Relaxed point defects in Sb2Se2S (Pnma)

Each is one defect in a periodic cell, named by the atoms that it adds and removes. Nearby atoms may have rearranged, and its site needn't be the most stable one. Unless it was free, the lattice is the bulk crystal's, which may come from another functional.

One Se vacancy (S12Sb24Se23), relaxed in r2SCAN+rVV10:
59
Lattice="0 0 -11.4754 0 -11.8245 0 -12.0091 0 0" pbc="T T T"
Sb -10.333 -8.853 -11.179
Sb -10.336 -4.901 -11.175
Sb -10.316 -0.957 -11.187
Se -4.496 -8.877 -10.769
Se -4.455 -4.92 -10.828
Se -4.374 -0.915 -10.622
S -0.534 -8.839 -10.1
S -0.527 -4.898 -10.075
S -0.534 -0.985 -10.119
Sb -5.697 -6.896 -9.53
Se -9.508 -10.826 -9.36
Se -9.484 -6.875 -9.359
Se -9.485 -2.928 -9.356
Sb -5.618 -2.913 -9.441
Sb -5.491 -10.722 -9.042
Se -3.549 -6.998 -7.935
Sb -11.647 -10.797 -7.778
Sb -11.628 -6.845 -7.784
Se -3.516 -3.065 -7.824
Sb -11.629 -2.916 -7.791
S -6.681 -8.853 -7.2
S -6.536 -4.961 -7.069
S -6.509 -0.965 -7.147
Sb -4.365 -9.241 -6.501
Se -10.489 -8.838 -6.403
Se -10.464 -4.878 -6.403
Se -10.479 -0.932 -6.399
Sb -4.298 -5.172 -6.043
Sb -4.379 -1.222 -5.961
Sb -7.668 -6.832 -5.378
Sb -7.694 -2.951 -5.387
Sb -7.735 -10.836 -5.34
Se -1.601 -10.858 -5.139
Se -1.554 -6.913 -5.119
Se -1.537 -2.967 -5.098
S -5.481 -10.841 -4.362
S -5.392 -2.923 -4.375
S -5.458 -6.951 -4.327
Sb -0.414 -8.899 -3.778
Sb -0.395 -0.986 -3.755
Sb -0.388 -4.957 -3.704
Se -8.509 -8.854 -3.57
Se -8.418 -4.844 -3.563
Se -8.427 -1.007 -3.537
Se -2.549 -8.856 -2.162
Se -2.543 -4.918 -2.166
Se -2.538 -0.967 -2.154
Sb -6.34 -8.893 -2.051
Sb -6.241 -4.913 -1.944
Sb -6.293 -0.912 -1.902
S -11.495 -10.815 -1.409
S -11.502 -6.874 -1.428
S -11.507 -2.946 -1.44
Se -7.5 -6.857 -0.689
Se -7.513 -10.81 -0.604
Se -7.459 -2.92 -0.598
Sb -1.713 -10.83 -0.353
Sb -1.718 -6.903 -0.351
Sb -1.706 -2.927 -0.328

One Se vacancy (S12Sb24Se23, charge +1, atomic moments summing to 0.5 μB), relaxed in r2SCAN+rVV10:
59
Lattice="0 0 -11.4754 0 -11.8245 0 -12.0091 0 0" pbc="T T T"
Sb -10.328 -0.965 -11.151
Sb -10.318 -8.85 -11.135
Sb -10.326 -4.895 -11.137
Se -4.521 -5.018 -10.837
Se -4.575 -1.075 -10.763
S -0.528 -0.971 -10.059
S -0.503 -8.86 -10.032
S -0.53 -4.934 -10.049
Sb -5.61 -7.033 -9.474
Sb -5.761 -3.081 -9.507
Se -9.463 -10.831 -9.327
Se -9.465 -6.883 -9.33
Se -9.5 -2.938 -9.322
Sb -5.707 -11.052 -9.156
Se -3.416 -10.747 -7.988
Se -3.531 -3.028 -7.967
Se -3.481 -6.94 -7.937
Sb -11.617 -6.868 -7.766
Sb -11.611 -10.805 -7.75
Sb -11.648 -2.919 -7.743
S -6.467 -0.872 -7.347
S -6.55 -4.991 -7.183
S -6.533 -8.866 -7.12
Se -10.496 -4.885 -6.361
Se -10.49 -0.961 -6.356
Se -10.482 -8.837 -6.348
Sb -4.254 -1.067 -6.152
Sb -4.283 -8.873 -6.079
Sb -4.303 -4.943 -6.147
Sb -7.658 -6.842 -5.501
Sb -7.715 -10.791 -5.371
Sb -7.764 -2.976 -5.324
Se -1.576 -10.874 -5.086
Se -1.568 -6.92 -5.076
Se -1.578 -2.965 -5.073
S -5.412 -2.855 -4.536
S -5.466 -10.857 -4.362
S -5.464 -6.908 -4.376
Sb -0.456 -8.897 -3.688
Sb -0.399 -4.951 -3.71
Sb -0.402 -1.003 -3.703
Se -8.498 -8.85 -3.629
Se -8.422 -4.883 -3.593
Se -8.454 -0.996 -3.559
Sb -6.318 -8.856 -2.198
Se -2.599 -8.875 -2.083
Se -2.533 -4.934 -2.113
Se -2.546 -0.987 -2.096
Sb -6.285 -0.94 -1.954
Sb -6.253 -4.906 -1.921
S -11.535 -10.832 -1.36
S -11.516 -6.9 -1.384
S -11.505 -2.951 -1.378
Se -7.5 -6.897 -0.751
Se -7.414 -10.764 -0.671
Se -7.522 -2.946 -0.639
Sb -1.726 -10.867 -0.274
Sb -1.707 -6.893 -0.295
Sb -1.711 -2.97 -0.293

One Se vacancy (S12Sb24Se23, charge +2), relaxed in HSE06:
59
Lattice="0 0 -11.4754 0 -11.8245 0 -12.0091 0 0" pbc="T T T"
Sb -10.375 -8.845 -11.151
Sb -10.352 -4.911 -11.161
Sb -10.378 -0.983 -11.158
Se -4.541 -4.955 -10.725
Se -4.507 -0.945 -10.691
Se -4.469 -8.99 -10.611
S -0.53 -8.866 -10.076
S -0.521 -4.93 -10.082
S -0.532 -0.995 -10.078
Sb -6.108 -10.874 -9.958
Se -9.53 -10.832 -9.376
Sb -5.698 -6.961 -9.377
Se -9.503 -6.889 -9.378
Se -9.496 -2.953 -9.38
Sb -5.719 -2.955 -9.418
Se -3.534 -6.938 -7.865
Se -3.559 -2.948 -7.883
Sb -11.569 -6.869 -7.768
Sb -11.563 -2.939 -7.768
Sb -11.579 -10.814 -7.722
S -6.486 -8.93 -7.099
S -6.476 -4.926 -7.108
S -6.497 -0.908 -7.11
Se -10.458 -8.839 -6.378
Se -10.456 -4.907 -6.377
Se -10.456 -0.97 -6.381
Sb -4.193 -4.944 -6.225
Sb -4.408 -8.749 -5.88
Sb -4.402 -1.129 -5.935
Sb -7.675 -10.805 -5.439
Sb -7.66 -6.845 -5.446
Sb -7.663 -2.923 -5.445
Se -1.549 -10.87 -5.099
Se -1.541 -6.931 -5.079
Se -1.544 -2.979 -5.083
S -5.387 -6.992 -4.409
S -5.385 -2.842 -4.421
S -5.518 -10.819 -4.274
Sb -0.434 -8.917 -3.714
Sb -0.445 -4.954 -3.694
Sb -0.438 -0.999 -3.711
Se -8.447 -8.815 -3.619
Se -8.207 -4.9 -3.635
Se -8.448 -1.001 -3.62
Se -2.519 -8.882 -2.106
Sb -6.314 -8.8 -2.145
Se -2.517 -4.938 -2.087
Sb -6.306 -1.021 -2.142
Se -2.52 -0.999 -2.103
Sb -6.199 -4.918 -1.801
S -11.504 -10.847 -1.395
S -11.516 -6.899 -1.382
S -11.511 -2.96 -1.377
Se -7.513 -10.819 -0.788
Se -7.476 -6.875 -0.674
Se -7.465 -2.945 -0.672
Sb -1.679 -10.861 -0.339
Sb -1.675 -6.916 -0.311
Sb -1.672 -2.984 -0.303

One Se vacancy (S12Sb24Se23, charge +1, atomic moments summing to 0.5 μB), relaxed in HSE06:
59
Lattice="0 0 -11.4754 0 -11.8245 0 -12.0091 0 0" pbc="T T T"
Sb -10.343 -8.824 -11.159
Sb -10.342 -4.878 -11.165
Sb -10.34 -0.933 -11.161
Se -4.509 -4.97 -10.775
Se -4.458 -8.924 -10.728
Se -4.462 -1.013 -10.724
S -0.51 -8.834 -10.094
S -0.507 -4.9 -10.083
S -0.511 -0.97 -10.099
Sb -5.676 -6.967 -9.461
Se -9.514 -10.805 -9.373
Se -9.498 -6.863 -9.374
Sb -5.679 -2.976 -9.448
Se -9.495 -2.92 -9.376
Sb -5.57 -10.881 -9.343
Se -3.56 -6.954 -7.879
Se -3.558 -3.001 -7.876
Sb -11.596 -10.79 -7.78
Sb -11.585 -6.839 -7.793
Sb -11.579 -2.914 -7.789
S -6.616 -8.907 -7.144
S -6.508 -4.956 -7.107
S -6.575 -0.989 -7.148
Se -10.491 -8.821 -6.403
Se -10.471 -4.879 -6.395
Se -10.49 -0.933 -6.403
Sb -4.245 -4.994 -6.195
Sb -4.499 -8.826 -5.994
Sb -4.46 -1.141 -6.004
Sb -7.688 -6.907 -5.473
Sb -7.676 -2.984 -5.438
Sb -7.765 -10.861 -5.34
Se -1.577 -10.848 -5.095
Se -1.546 -6.911 -5.088
Se -1.544 -2.953 -5.084
S -5.406 -7.063 -4.476
S -5.392 -2.854 -4.457
S -5.554 -10.855 -4.311
Sb -0.425 -8.893 -3.746
Sb -0.437 -4.933 -3.7
Sb -0.423 -0.973 -3.739
Se -8.475 -8.835 -3.611
Se -8.223 -4.942 -3.626
Se -8.457 -1.051 -3.591
Se -2.496 -8.857 -2.115
Se -2.508 -4.913 -2.102
Se -2.494 -0.969 -2.11
Sb -6.369 -8.911 -2.034
Sb -6.346 -0.946 -2.016
Sb -6.216 -4.929 -1.827
S -11.485 -10.812 -1.381
S -11.491 -6.867 -1.392
S -11.489 -2.939 -1.392
Se -7.53 -10.84 -0.69
Se -7.495 -6.885 -0.677
Se -7.477 -2.964 -0.657
Sb -1.67 -10.826 -0.345
Sb -1.663 -6.893 -0.327
Sb -1.656 -2.934 -0.319

One Se vacancy (S12Sb24Se23), relaxed in HSE06:
59
Lattice="0 0 -11.4754 0 -11.8245 0 -12.0091 0 0" pbc="T T T"
Sb -10.357 -8.848 -11.181
Sb -10.354 -4.89 -11.178
Sb -10.343 -0.945 -11.185
Se -4.45 -4.904 -10.812
Se -4.504 -8.863 -10.744
Se -4.367 -0.89 -10.567
S -0.526 -8.841 -10.11
S -0.518 -4.899 -10.099
S -0.528 -0.983 -10.131
Sb -5.646 -6.874 -9.524
Se -9.541 -10.818 -9.391
Se -9.516 -6.87 -9.399
Se -9.516 -2.92 -9.394
Sb -5.564 -2.904 -9.42
Sb -5.497 -10.695 -9.051
Se -3.571 -7.024 -7.901
Sb -11.615 -10.799 -7.784
Sb -11.595 -6.844 -7.802
Se -3.538 -3.098 -7.781
Sb -11.602 -2.918 -7.806
S -6.686 -8.844 -7.19
S -6.483 -0.962 -7.14
S -6.517 -4.967 -7.043
Sb -4.397 -9.286 -6.546
Se -10.504 -8.835 -6.425
Se -10.475 -4.876 -6.425
Se -10.498 -0.941 -6.419
Sb -4.315 -5.215 -6.024
Sb -4.395 -1.253 -5.961
Sb -7.639 -6.833 -5.4
Sb -7.674 -2.945 -5.392
Sb -7.71 -10.828 -5.34
Se -1.581 -10.857 -5.103
Se -1.532 -6.905 -5.091
Se -1.531 -2.964 -5.074
S -5.49 -10.847 -4.388
S -5.408 -2.92 -4.394
S -5.468 -6.959 -4.345
Sb -0.44 -8.896 -3.753
Sb -0.419 -4.946 -3.686
Sb -0.425 -0.986 -3.734
Se -8.486 -8.855 -3.599
Se -8.388 -4.828 -3.593
Se -8.411 -1 -3.572
Sb -6.368 -8.897 -2.071
Se -2.514 -8.863 -2.123
Se -2.513 -4.924 -2.123
Se -2.506 -0.971 -2.118
Sb -6.289 -4.909 -1.961
Sb -6.333 -0.916 -1.941
S -11.509 -10.816 -1.386
S -11.512 -6.874 -1.402
S -11.515 -2.941 -1.412
Se -7.488 -6.864 -0.718
Se -7.519 -10.813 -0.648
Se -7.455 -2.916 -0.632
Sb -1.696 -10.836 -0.343
Sb -1.696 -6.907 -0.342
Sb -1.681 -2.931 -0.317
